Relaxed structures from a DFT study of interstitial O near the interface of HfO2/SiO2 on Si(110)

They can include metastable forms and reference structures, such as a clean host or a free molecule. Learned potentials proposed many of the starting structures, and made any amorphous part.

A periodic cell (H4Hf34O131Si122), relaxed in HSE06:
291
Lattice="10.8885 0 0 0 11.549 0 -0.6497 0.8591 35.8661" pbc="T T T"
Si 2.397 5.878 0.208
Si 8.023 6.022 0.291
Si 1.171 7.932 0.337
Si 6.711 7.993 0.281
Si 2.555 9.875 0.261
Si 6.767 3.983 0.375
Si 7.904 10.055 0.366
Si 2.592 2.154 0.497
Si 1.247 0.238 0.586
Si 6.506 0.399 0.554
Si 8.11 2.071 0.554
Si 1.114 3.959 0.566
Si 3.929 5.98 2.106
Si 5.309 7.922 2.202
Si 3.894 9.813 2.236
Si 5.357 4.087 2.295
Si 9.338 5.996 2.285
Si 10.72 7.933 2.299
Si 9.328 9.868 2.29
Si 5.184 0.22 2.425
Si 9.442 2.115 2.448
Si 3.939 2.196 2.4
Si 10.766 0.184 2.466
Si 10.696 4.074 2.467
Si 2.592 6.001 4.13
Si 6.663 4.086 4.243
Si 8.01 6.009 4.22
Si 1.191 7.905 4.219
Si 6.62 7.904 4.176
Si 2.57 9.806 4.207
Si 7.993 9.82 4.227
Si 1.251 0.198 4.316
Si 6.643 0.197 4.261
Si 7.984 2.132 4.279
Si 2.543 2.172 4.282
Si 1.209 4.104 4.323
Si 5.285 4.074 6.145
Si 3.915 5.99 6.106
Si 9.362 5.999 6.146
Si 5.28 7.901 6.107
Si 3.937 9.823 6.134
Si 5.278 0.209 6.161
Si 10.722 0.203 6.168
Si 3.935 2.147 6.167
Si 9.369 2.14 6.191
Si 10.723 4.079 6.231
Si 10.741 7.904 6.158
Si 9.361 9.82 6.154
Si 1.228 0.202 8.033
Si 7.987 5.992 8.046
Si 6.61 7.898 8.035
Si 6.632 0.212 8.075
Si 2.574 2.139 8.08
Si 7.999 2.139 8.113
Si 1.211 4.058 8.147
Si 6.638 4.06 8.067
Si 2.579 5.972 8.073
Si 1.23 7.91 8.066
Si 2.584 9.83 8.069
Si 7.975 9.817 8.069
Si 9.415 6.001 9.904
Si 10.697 11.735 9.868
Si 3.892 2.143 10.027
Si 9.405 2.128 10.017
Si 5.306 4.033 10.007
Si 3.915 5.936 10.035
Si -0.139 7.924 9.968
Si 5.245 7.891 9.953
Si 3.909 9.832 10.032
Si 9.352 9.822 9.976
Si 5.266 11.758 9.984
Si -0.162 4.077 10.072
Si 6.856 4.023 11.799
Si 8.086 5.998 11.791
Si 6.704 7.879 11.773
Si 1.121 11.738 11.751
Si 2.366 2.174 11.851
Si 1.242 7.869 11.872
Si 8.03 9.825 11.933
Si 6.666 11.77 11.856
Si 8.105 2.057 11.977
Si 2.543 5.942 11.987
Si 2.514 9.847 11.963
Si 1.026 4.074 12.126
Si 5.372 4.102 13.522
Si 5.147 0.433 13.605
Si 3.837 2.346 13.594
Si 5.381 8.006 13.668
Si 4.093 9.919 13.732
Si -0.137 11.709 13.696
Si 4.072 6.006 13.794
Si 9.275 5.992 13.793
Si -0.085 7.778 13.773
Si 9.485 9.684 13.831
Si 9.218 1.895 14.105
Si 10.436 3.988 14.141
O 1.227 11.854 14.662
H 5.857 0.677 14.861
H 8.286 6.207 14.884
O 6.352 8.337 14.947
O 3.294 2.789 15.118
O 5.635 3.96 15.188
O 0.821 7.787 15.175
O 3.514 5.479 15.284
O 8.747 9.326 15.266
O 8.241 1.473 15.389
O 3.843 9.69 15.353
O 0.237 4.223 15.645
Si 4.113 4.036 15.838
Si 7.271 9.224 15.927
O 6.853 10.786 16.102
Si 1.25 11.521 16.231
O 0.425 10.138 16.36
Si 7.623 0.579 16.62
Si 0.909 8.607 16.554
Si 3.433 9.885 16.881
O 2.692 11.328 16.915
O 0.51 1.132 17.009
Si -0.141 4.488 17.184
O 2.404 8.658 17.169
O 9.39 5.365 17.344
O 7.182 8.481 17.339
O 4.053 3.919 17.424
O 6.541 1.411 17.516
O 8.798 11.648 17.625
O -0.064 8.019 17.67
O 10.42 3.149 18.019
O 1.045 5.246 17.981
O 4.512 9.888 18.082
Si 0.485 1.918 18.393
O 7.048 5.882 18.631
Si 8.636 5.746 18.699
O 1.939 2.305 18.999
Si 6.524 1.798 19.098
O 8.98 7.32 19.15
Hf 6.851 7.93 19.173
Si 10.478 7.992 19.225
O 7.308 3.166 19.328
Hf 3.657 3.705 19.341
Hf 9.132 11.127 19.481
O -0.096 1.003 19.631
Si 1.243 5.53 19.585
Si 4.224 9.46 19.642
O 5.018 2.047 19.74
O 4.772 7.887 19.66
O 2.827 5.552 19.817
O 7.728 9.62 19.852
O 7.278 0.611 19.952
O 0.585 6.973 19.971
O 10.381 9.429 19.958
O 8.99 4.982 20.08
O 2.74 9.785 20.129
O 0.567 4.363 20.464
O 5.017 4.774 20.502
Hf 6.993 4.545 20.716
O 5.25 10.108 20.701
O 6.701 6.713 21.005
Hf 1.621 1.444 21.064
O 3.008 2.931 21.122
Hf 4.493 6.63 21.429
O 9.042 11.279 21.518
Hf 6.923 10.748 21.571
O 3.183 12.013 21.785
Hf 10.098 4.666 21.916
Hf 4.598 2.088 21.973
O 6.397 3.049 22.047
O 3.088 7.949 22.019
O 0.728 11.181 21.981
O 9.552 7.436 22.101
Hf 2.493 9.98 22.141
Hf 9.999 9.425 22.228
O 8.074 5.019 22.517
O 7.792 9.196 22.561
O 5.669 11.984 22.604
O 9.461 2.878 22.68
O 1.024 2.135 22.817
O 3.41 5.566 22.805
Hf 7.735 7.12 22.805
O 0.954 8.773 22.946
O 0.528 5.541 22.981
O 5.609 7.387 23.102
Hf 10.147 0.869 23.23
Hf 1.788 6.965 23.454
O 3.759 2.874 23.709
Hf 7.592 2.907 23.73
O 3.804 9.995 23.748
O 8.256 0.984 23.886
O 9.779 10.482 23.884
O 5.978 4.67 24.45
Hf 4.011 4.799 24.543
Hf 4.879 8.468 24.632
O 6.296 10.103 24.638
Hf 4.992 11.655 24.554
Hf 1.914 2.276 24.735
O 6.08 1.845 24.762
O 8.32 6.733 24.75
O 3.329 7.105 24.838
O 0.197 1.14 25.005
O 3.14 0.739 25.211
O 2.064 4.261 25.254
O 0.674 6.799 25.361
Hf 8.283 10.549 25.433
O 7.955 3.521 25.634
Hf 7.137 5.438 26.015
O 5.851 7.062 26.008
O 9.697 9.216 26.002
Hf 9.788 7.339 26.108
O 8.901 12.036 26.497
O 3.869 5.379 26.647
O 4.487 9.191 26.604
O 5.273 11.788 26.626
Hf 6.455 2.363 26.699
Hf 1.734 5.653 26.798
O 1.614 2.029 26.881
O 4.421 2.613 26.959
O 7.355 9.855 27.094
Hf -0.072 12.095 27.056
Hf 3.309 0.807 27.346
O 8.577 6.142 27.318
O 6.219 4.28 27.407
O 1.745 10.852 27.388
Hf 4.44 7.27 27.47
O 0.137 4.685 27.616
O 2.429 7.529 27.605
Hf 5.685 10.159 27.913
O -0.152 7.445 27.981
Hf 1.129 9.044 28.253
Hf 4.35 4.066 28.41
O 6.721 1.741 28.542
O -0.38 1.777 28.494
O 2.445 4.604 28.492
O -0.497 10.452 28.49
Hf 1.105 3.042 28.779
O 5.363 8.437 28.926
O 2.98 2.041 29.028
Hf 9.761 5.712 28.963
O 4.85 5.985 29.04
O 4.272 11.407 29.01
O 8.043 11.391 29.581
O 8.245 4.68 29.771
Si 9.454 10.651 29.797
Si 7.275 1.215 29.947
O 1.72 8.964 30.074
O 0.153 4.391 30.154
O 9.049 9.22 30.329
O 4.732 3.305 30.361
Hf 4.115 1.155 30.572
O 9.739 6.804 30.637
Hf 5.338 7.17 30.624
O 8.296 2.237 30.651
O 1.475 2.185 30.765
O 6.022 0.898 30.913
O -0.531 11.46 30.882
Si 8.137 3.787 31.093
O 7.196 7.494 31.089
Si 8.741 7.918 31.209
O 3.984 8.38 31.345
Si 2.399 8.491 31.478
O 0.346 2.354 31.678
Si 0.005 4.05 31.716
Si 5.184 4.064 31.755
O 4.79 5.599 31.76
O 6.785 3.956 31.942
O 1.792 7.054 31.923
O 3.362 11.747 32.131
Si -0.267 0.806 32.153
O 9.362 4.099 32.155
O 1.086 4.695 32.699
O 9.002 8.366 32.748
O 2.01 9.517 32.656
O 4.433 3.115 32.858
O 9.289 1.138 32.965
Si 2.329 11.024 33.123
O 0.907 11.808 33.063
Si 1.295 6.243 33.209
O -0.179 6.657 33.688
Si 9.577 7.719 34.087
Si 4.359 3.077 34.478
O 2.275 6.445 34.498
Si 8.977 1.172 34.552
O 2.74 10.947 34.7
O 8.417 6.931 34.888
O 8.189 11.356 34.931
O 5.039 1.713 35.04
O 8.178 2.516 34.969
O 2.815 3.086 34.958
O 5.115 4.426 34.987
H 5.162 8.829 34.955
O -0.626 8.864 35.004
O -0.471 1.247 35.23
H -0.478 4.647 35.291

A periodic cell (H4Hf34O131Si122, charge -1, net moment 1 μB), relaxed in HSE06:
291
Lattice="10.8885 0 0 0 11.549 0 -0.6497 0.8591 35.8661" pbc="T T T"
Si 2.357 5.87 0.188
Si 2.52 9.868 0.244
Si 7.994 6.001 0.279
Si 1.135 7.927 0.334
Si 6.655 7.953 0.302
Si 6.743 3.955 0.368
Si 7.828 10.013 0.415
Si 8.07 2.027 0.534
Si 2.542 2.136 0.467
Si 1.074 3.95 0.543
Si 1.191 0.217 0.556
Si 6.447 0.378 0.56
Si 3.882 5.955 2.102
Si 5.255 7.896 2.214
Si 3.846 9.795 2.233
Si 5.321 4.064 2.285
Si 9.309 5.975 2.277
Si 10.689 7.915 2.302
Si 9.288 9.844 2.311
Si 5.129 0.204 2.43
Si 9.41 2.091 2.429
Si 3.886 2.18 2.384
Si 10.734 0.161 2.458
Si 10.665 4.051 2.453
Si 2.555 5.977 4.129
Si 6.627 4.065 4.235
Si 7.976 5.988 4.21
Si 1.156 7.884 4.222
Si 6.583 7.883 4.177
Si 2.533 9.787 4.207
Si 7.955 9.801 4.241
Si 1.214 0.179 4.311
Si 6.605 0.181 4.255
Si 7.953 2.113 4.263
Si 2.506 2.154 4.277
Si 1.17 4.082 4.317
Si 5.255 4.055 6.14
Si 3.882 5.969 6.102
Si 9.327 5.98 6.14
Si 5.248 7.881 6.108
Si 3.906 9.805 6.13
Si 5.247 0.193 6.158
Si 10.69 0.186 6.164
Si 3.903 2.129 6.16
Si 9.335 2.121 6.182
Si 10.688 4.06 6.226
Si 10.708 7.885 6.158
Si 9.328 9.803 6.161
Si 7.959 5.975 8.043
Si 6.581 7.88 8.035
Si 1.2 11.734 8.028
Si 6.603 0.196 8.072
Si 2.546 2.123 8.076
Si 7.971 2.121 8.107
Si 1.181 4.04 8.141
Si 6.609 4.042 8.061
Si 2.55 5.954 8.072
Si 1.202 7.894 8.063
Si 2.557 9.813 8.065
Si 7.945 9.801 8.075
Si 9.391 5.985 9.899
Si 10.673 11.719 9.865
Si 3.866 2.128 10.023
Si 9.38 2.112 10.01
Si 5.282 4.017 10.002
Si 3.89 5.921 10.032
Si -0.164 7.908 9.965
Si 5.22 7.876 9.954
Si 3.884 9.816 10.028
Si 9.327 9.808 9.978
Si 5.24 11.743 9.983
Si 10.702 4.061 10.068
Si 1.099 11.723 11.746
Si 2.345 2.159 11.85
Si 6.837 4.008 11.791
Si 8.067 5.985 11.788
Si 6.685 7.866 11.771
Si 1.22 7.854 11.867
Si 8.01 9.813 11.936
Si 6.643 11.756 11.855
Si 8.086 2.041 11.973
Si 2.523 5.929 11.986
Si 2.492 9.831 11.959
Si 1.006 4.06 12.122
Si 5.354 4.089 13.511
Si 5.126 0.417 13.604
Si 3.82 2.333 13.591
Si 5.371 7.996 13.669
Si 4.073 9.902 13.727
Si -0.149 11.699 13.695
Si 4.058 5.995 13.792
Si 9.258 5.982 13.79
Si -0.101 7.77 13.771
Si 9.469 9.676 13.832
Si 9.205 1.885 14.099
Si 10.419 3.979 14.136
O 1.22 11.851 14.653
H 5.837 0.647 14.862
H 8.266 6.195 14.88
O 6.342 8.34 14.943
O 3.284 2.779 15.115
O 5.626 3.946 15.172
O 0.812 7.787 15.166
O 3.507 5.465 15.281
O 8.739 9.311 15.268
O 3.831 9.663 15.346
O 8.232 1.463 15.381
O 0.225 4.214 15.634
Si 4.11 4.022 15.838
Si 7.263 9.216 15.935
O 6.856 10.781 16.107
Si 1.256 11.52 16.224
O 0.426 10.139 16.351
Si 0.902 8.606 16.548
Si 7.633 0.571 16.626
Si 3.431 9.869 16.878
O 2.701 11.317 16.898
O 0.535 1.14 17.002
Si -0.143 4.484 17.177
O 2.394 8.649 17.166
O 9.385 5.357 17.334
O 7.174 8.467 17.34
O 4.066 3.905 17.419
O 6.558 1.409 17.519
O 8.821 11.644 17.613
O -0.076 8.021 17.657
O 10.434 3.145 18.014
O 1.043 5.254 17.956
O 4.514 9.87 18.072
Si 0.512 1.923 18.392
O 7.057 5.89 18.631
Si 8.644 5.749 18.695
O 1.965 2.314 18.992
Si 6.551 1.806 19.102
O 8.994 7.321 19.148
Hf 6.866 7.935 19.192
Si 10.491 7.993 19.221
O 7.326 3.181 19.314
Hf 3.689 3.712 19.349
Hf 9.165 11.127 19.478
O -0.064 1 19.623
Si 1.258 5.526 19.562
Si 4.249 9.453 19.642
O 5.048 2.05 19.743
O 4.79 7.879 19.666
O 2.84 5.54 19.783
O 7.765 9.629 19.829
O 7.318 0.622 19.948
O 0.608 6.973 19.948
O 10.413 9.43 19.95
O 9.009 4.987 20.071
O 2.773 9.793 20.137
O 0.581 4.365 20.445
O 5.04 4.791 20.508
Hf 7.018 4.553 20.718
O 5.302 10.103 20.671
O 6.738 6.722 21.01
Hf 1.654 1.441 21.067
O 3.038 2.934 21.117
Hf 4.539 6.643 21.473
O 9.076 11.278 21.508
Hf 6.963 10.753 21.567
O 3.218 12.017 21.782
Hf 10.133 4.691 21.913
Hf 4.629 2.099 21.986
O 6.431 3.059 22.04
O 3.121 7.954 22.017
O 0.761 11.18 21.981
O 9.596 7.434 22.103
Hf 10.038 9.433 22.238
Hf 2.531 9.983 22.156
O 8.106 5.029 22.514
O 7.831 9.193 22.534
O 5.704 11.985 22.581
O 9.512 2.903 22.671
O 1.065 2.138 22.812
O 3.466 5.575 22.838
Hf 7.778 7.126 22.818
O 0.584 5.542 22.968
O 0.993 8.778 22.957
O 5.657 7.409 23.111
Hf 10.187 0.881 23.242
Hf 1.832 6.969 23.476
O 3.794 2.887 23.703
Hf 7.64 2.933 23.724
O 3.861 9.999 23.738
O 8.303 1.012 23.868
O 9.802 10.489 23.886
O 6.026 4.692 24.455
Hf 5.045 11.666 24.543
Hf 4.059 4.787 24.585
O 6.356 10.122 24.631
O 6.137 1.848 24.725
Hf 1.946 2.298 24.743
Hf 4.932 8.482 24.662
O 8.367 6.75 24.754
O 3.376 7.146 24.844
O 0.227 1.163 25.006
O 3.173 0.738 25.161
O 2.094 4.287 25.262
O 0.712 6.817 25.352
Hf 8.318 10.567 25.478
O 8.001 3.539 25.623
Hf 7.186 5.456 26.037
O 5.9 7.088 26.025
O 9.718 9.228 26.026
Hf 9.835 7.348 26.129
O 8.937 12.077 26.505
O 3.908 5.419 26.648
O 4.538 9.231 26.613
O 5.314 11.82 26.613
Hf 6.487 2.381 26.676
O 4.47 2.699 26.777
Hf 1.769 5.69 26.827
O 1.656 2.042 26.863
O 7.365 9.906 27.123
Hf -0.031 12.134 27.085
Hf 3.355 0.823 27.284
O 8.637 6.142 27.326
O 6.277 4.298 27.41
O 1.763 10.885 27.376
Hf 4.477 7.301 27.49
O 0.191 4.711 27.642
O 2.471 7.577 27.61
O -0.092 7.455 27.975
Hf 5.697 10.205 27.961
Hf 1.141 9.082 28.271
Hf 4.395 4.061 28.378
O -0.289 1.813 28.524
O 6.678 1.78 28.541
O 2.494 4.671 28.506
O -0.484 10.492 28.511
O 3.23 2.2 28.815
Hf 1.201 3.08 28.827
O 5.384 8.474 28.943
Hf 9.804 5.692 29.008
O 4.889 6.004 29.039
O 4.211 11.425 28.988
O 8.053 11.477 29.582
O 8.237 4.735 29.771
Si 9.465 10.732 29.825
Si 7.232 1.274 29.969
O 1.72 8.985 30.091
O 0.16 4.313 30.205
O 4.773 3.366 30.354
O 9.021 9.304 30.352
O 2.06 2.178 30.532
Hf 4.033 1.211 30.569
O 9.764 6.884 30.595
Hf 5.347 7.174 30.634
O 8.238 2.311 30.676
O 5.972 0.93 30.907
O -0.504 11.536 30.879
Si 8.124 3.866 31.119
O 7.208 7.513 31.081
Si 8.745 7.969 31.19
O 3.984 8.384 31.334
Si 2.401 8.492 31.489
Si -0.012 3.935 31.79
Si 5.174 4.106 31.757
O 4.754 5.638 31.788
O 1.783 7.056 31.919
O 0.213 2.359 31.974
O 6.772 4.052 31.972
O 3.333 11.748 32.146
Si -0.296 0.856 32.206
O 9.331 4.236 32.154
O 1.061 4.702 32.724
O 8.995 8.379 32.744
O 2.031 9.492 32.69
O 4.43 3.128 32.85
O 9.168 0.922 32.975
Si 2.292 11.023 33.127
O 0.837 11.721 33.117
Si 1.274 6.237 33.196
O -0.18 6.688 33.717
Si 9.551 7.726 34.082
Si 8.893 1.076 34.539
Si 4.328 3.066 34.461
O 2.258 6.447 34.497
O 2.731 10.941 34.713
O 8.092 2.433 34.947
O 2.785 3.072 34.947
O 8.38 6.934 34.875
O 4.998 1.701 35.043
O 5.076 4.413 34.998
H 5.108 8.802 34.975
O 10.202 8.868 35.034
O 8.119 11.274 34.993
O -0.565 1.218 35.244
H -0.539 4.64 35.287

A periodic cell (H4Hf34O131Si122, charge -2), relaxed in HSE06:
291
Lattice="10.8885 0 0 0 11.549 0 -0.6497 0.8591 35.8661" pbc="T T T"
Si 2.393 5.909 0.189
Si 2.588 9.928 0.194
Si 1.178 7.981 0.309
Si 6.731 8.005 0.293
Si 8.04 6.031 0.375
Si 7.898 10.087 0.352
Si 8.128 2.084 0.545
Si 2.575 2.193 0.532
Si 6.782 4.007 0.457
Si 1.249 0.261 0.58
Si 6.501 0.439 0.556
Si 1.103 4 0.58
Si 3.925 5.999 2.107
Si 5.311 7.941 2.206
Si 3.888 9.833 2.218
Si 9.356 6.03 2.348
Si 10.745 7.967 2.302
Si 9.332 9.892 2.287
Si 5.185 0.236 2.432
Si 9.459 2.125 2.447
Si 3.935 2.211 2.43
Si 5.353 4.103 2.35
Si 10.787 0.194 2.479
Si 10.697 4.095 2.488
Si 2.597 6.015 4.137
Si 1.199 7.924 4.232
Si 6.618 7.922 4.188
Si 2.584 9.82 4.209
Si 8 9.833 4.231
Si 1.256 0.204 4.337
Si 6.645 0.209 4.269
Si 7.994 2.142 4.278
Si 2.545 2.18 4.309
Si 1.215 4.115 4.339
Si 6.672 4.1 4.281
Si 8.012 6.03 4.261
Si 3.918 5.996 6.115
Si 5.284 7.909 6.121
Si 3.941 9.831 6.144
Si 5.287 0.215 6.173
Si 10.725 0.206 6.184
Si 9.372 2.144 6.198
Si 3.94 2.151 6.188
Si 5.29 4.08 6.174
Si 10.726 4.085 6.245
Si 9.366 6.008 6.178
Si 10.748 7.914 6.171
Si 9.361 9.826 6.165
Si 1.229 0.199 8.051
Si 6.635 0.211 8.091
Si 2.577 2.136 8.097
Si 8.005 2.136 8.124
Si 6.641 4.059 8.093
Si 2.582 5.971 8.083
Si 7.991 5.993 8.072
Si 1.234 7.912 8.081
Si 6.612 7.898 8.051
Si 2.59 9.831 8.081
Si 7.978 9.816 8.084
Si 1.213 4.056 8.161
Si 9.419 5.997 9.926
Si 10.7 11.724 9.886
Si 3.892 2.132 10.043
Si 9.407 2.118 10.029
Si 5.309 4.022 10.028
Si 3.917 5.929 10.045
Si -0.135 7.921 9.983
Si 5.246 7.885 9.967
Si 3.911 9.824 10.048
Si 9.351 9.815 9.995
Si 5.27 11.75 10.002
Si -0.161 4.07 10.086
Si 6.864 4.005 11.815
Si 8.084 5.987 11.805
Si 6.702 7.869 11.79
Si 1.121 11.716 11.77
Si 2.358 2.158 11.858
Si 1.242 7.861 11.889
Si 6.668 11.755 11.877
Si 8.115 2.037 11.994
Si 2.539 5.93 11.99
Si 2.527 9.834 11.987
Si 8.035 9.81 11.959
Si 1.023 4.059 12.14
Si 5.367 4.089 13.521
Si 5.149 0.424 13.627
Si 3.834 2.332 13.592
Si 5.386 7.989 13.69
Si -0.125 11.668 13.722
Si 4.068 5.995 13.792
Si 9.27 5.965 13.804
Si -0.085 7.745 13.792
Si 4.103 9.905 13.769
Si 9.482 9.649 13.869
Si 9.23 1.856 14.124
Si 10.427 3.961 14.155
O 1.248 11.788 14.672
H 5.854 0.706 14.877
H 8.281 6.181 14.894
O 6.359 8.284 14.968
O 3.284 2.78 15.104
O 5.623 3.947 15.18
O 0.825 7.728 15.182
O 3.504 5.463 15.27
O 8.741 9.267 15.288
O 8.249 1.425 15.388
O 3.859 9.667 15.381
O 0.219 4.202 15.649
Si 4.101 4.022 15.843
Si 7.263 9.179 15.969
O 6.847 10.75 16.067
Si 1.249 11.457 16.249
O 0.429 10.069 16.351
Si 7.629 0.524 16.628
Si 0.913 8.541 16.573
Si 3.44 9.829 16.92
O 2.683 11.265 16.947
O 0.491 1.077 16.985
Si -0.186 4.439 17.195
O 2.415 8.59 17.159
O 9.339 5.305 17.335
O 4.041 3.904 17.414
O 7.162 8.462 17.38
O 6.555 1.374 17.502
O 8.795 11.563 17.613
O -0.059 7.951 17.678
O 10.369 3.078 17.979
O 0.994 5.192 17.99
O 4.523 9.817 18.105
Si 0.456 1.867 18.378
O 7.015 5.848 18.627
Si 8.599 5.694 18.706
O 1.908 2.274 18.955
Si 6.527 1.755 19.095
O 8.963 7.267 19.135
Hf 6.824 7.868 19.238
Si 10.459 7.93 19.239
O 7.3 3.125 19.33
Hf 3.645 3.688 19.352
Hf 9.103 11.049 19.5
O -0.124 0.946 19.603
Si 1.197 5.452 19.606
O 5.008 2.005 19.691
O 4.774 7.805 19.691
Si 4.238 9.373 19.677
O 2.778 5.481 19.815
O 7.255 0.551 19.941
O 10.38 9.379 19.939
O 7.727 9.55 19.908
O 0.551 6.9 19.982
O 8.967 4.931 20.077
O 2.741 9.686 20.109
O 0.52 4.275 20.461
O 4.997 4.724 20.53
O 5.27 10.035 20.72
Hf 6.981 4.49 20.755
Hf 1.591 1.406 21.045
O 6.706 6.653 21.034
O 2.983 2.894 21.084
O 9.031 11.229 21.511
Hf 4.495 6.552 21.585
Hf 6.918 10.713 21.645
O 3.162 11.954 21.656
Hf 4.6 2.014 21.893
Hf 10.081 4.624 21.95
O 3.085 7.875 22.026
O 0.711 11.137 21.954
O 6.393 3.001 22.062
O 9.509 7.42 22.08
Hf 2.467 9.931 22.119
Hf 10.008 9.389 22.257
O 8.069 4.99 22.518
O 5.628 11.96 22.586
O 9.455 2.857 22.741
O 7.787 9.188 22.662
O 1.015 2.086 22.795
Hf 7.728 7.082 22.847
O 0.951 8.71 22.918
O 0.518 5.521 22.961
O 3.482 5.523 23.014
O 5.622 7.412 23.116
Hf 10.136 0.835 23.237
Hf 1.825 6.914 23.517
O 3.753 2.636 23.64
O 3.766 10.048 23.673
O 8.215 0.906 23.809
Hf 7.574 2.863 23.805
O 9.821 10.461 23.887
O 5.999 4.641 24.432
Hf 4.836 8.519 24.626
O 6.19 10.195 24.626
Hf 4.86 11.729 24.554
Hf 4.067 4.424 24.738
O 6.114 1.788 24.804
Hf 1.86 2.241 24.755
O 8.322 6.635 24.753
O 3.202 7.424 24.91
O 0.166 1.145 24.992
O 1.963 4.277 25.182
O 2.991 0.667 25.265
O 0.618 6.777 25.354
Hf 8.196 10.541 25.38
O 7.923 3.524 25.663
O 9.499 9.123 25.928
Hf 7.118 5.411 26.031
O 5.822 7.087 25.982
Hf 9.742 7.29 26.144
O 4.131 2.967 26.302
O 8.975 11.952 26.382
O 3.802 5.482 26.596
O 4.431 9.254 26.573
O 5.126 11.894 26.628
Hf 6.197 2.323 26.79
Hf 1.683 5.641 26.753
O 1.499 2.081 26.881
O 7.255 10.025 27.091
Hf -0.105 12.063 27.061
Hf 3.215 0.948 27.415
O 6.139 4.295 27.411
O 8.494 6.169 27.367
Hf 4.374 7.338 27.413
O 1.703 10.857 27.375
O 0.03 4.766 27.586
O 2.354 7.513 27.622
Hf 5.561 10.239 27.899
O -0.234 7.52 28.018
O 7.264 1.622 28.268
Hf 4.309 4.156 28.347
Hf 1.133 9.078 28.271
O 4.716 2.148 28.418
O 2.362 4.477 28.368
O 10.358 1.758 28.47
O -0.495 10.45 28.531
Hf 0.905 3.052 28.72
O 5.305 8.496 28.871
Hf 9.717 5.778 29
O 4.763 6.065 29.034
O 4.089 11.315 28.993
O 2.368 1.789 29.311
Si 7.449 1.245 29.808
O 8.18 4.769 29.79
O 8.167 11.347 29.811
Si 9.627 10.718 29.936
O 0.123 4.415 30.146
O 1.775 9.014 30.077
Hf 4.129 1.278 30.365
O 4.457 3.511 30.442
O 6.065 1.045 30.611
O 8.367 2.305 30.611
Hf 5.37 7.272 30.564
O 9.418 9.312 30.635
O 9.733 6.821 30.709
O 7.238 7.733 30.898
O -0.3 11.614 30.882
Si 8.12 3.828 31.085
Si 8.782 7.986 31.251
O 4.046 8.464 31.363
Si 2.462 8.608 31.485
O 0.416 2.456 31.728
Si -0.005 4.019 31.721
Si 5.133 4.183 31.761
O 4.926 5.759 31.816
O 6.727 3.911 31.884
O 1.832 7.193 31.982
O 9.334 4.182 32.147
O 3.394 11.981 32.098
Si -0.14 1 32.16
O 2.104 9.684 32.627
O 1.063 4.794 32.661
O 4.414 3.303 32.94
O 8.814 8.254 32.863
O 9.337 1.129 32.958
Si 2.403 11.204 33.084
Si 1.307 6.305 33.192
O 0.959 11.936 33.164
O -0.137 6.742 33.747
Si 9.552 7.708 34.15
Si 8.973 1.192 34.511
Si 4.348 3.178 34.524
O 2.29 6.452 34.509
O 2.824 11.04 34.689
O 8.15 2.531 34.947
O 8.169 11.383 34.92
O 2.807 3.153 35.017
O 8.496 6.859 35.038
H 5.182 8.809 34.97
O 10.207 8.904 35.045
O 5.031 1.8 35.072
O 5.087 4.509 35.107
O -0.532 1.295 35.303
H -0.491 4.662 35.314
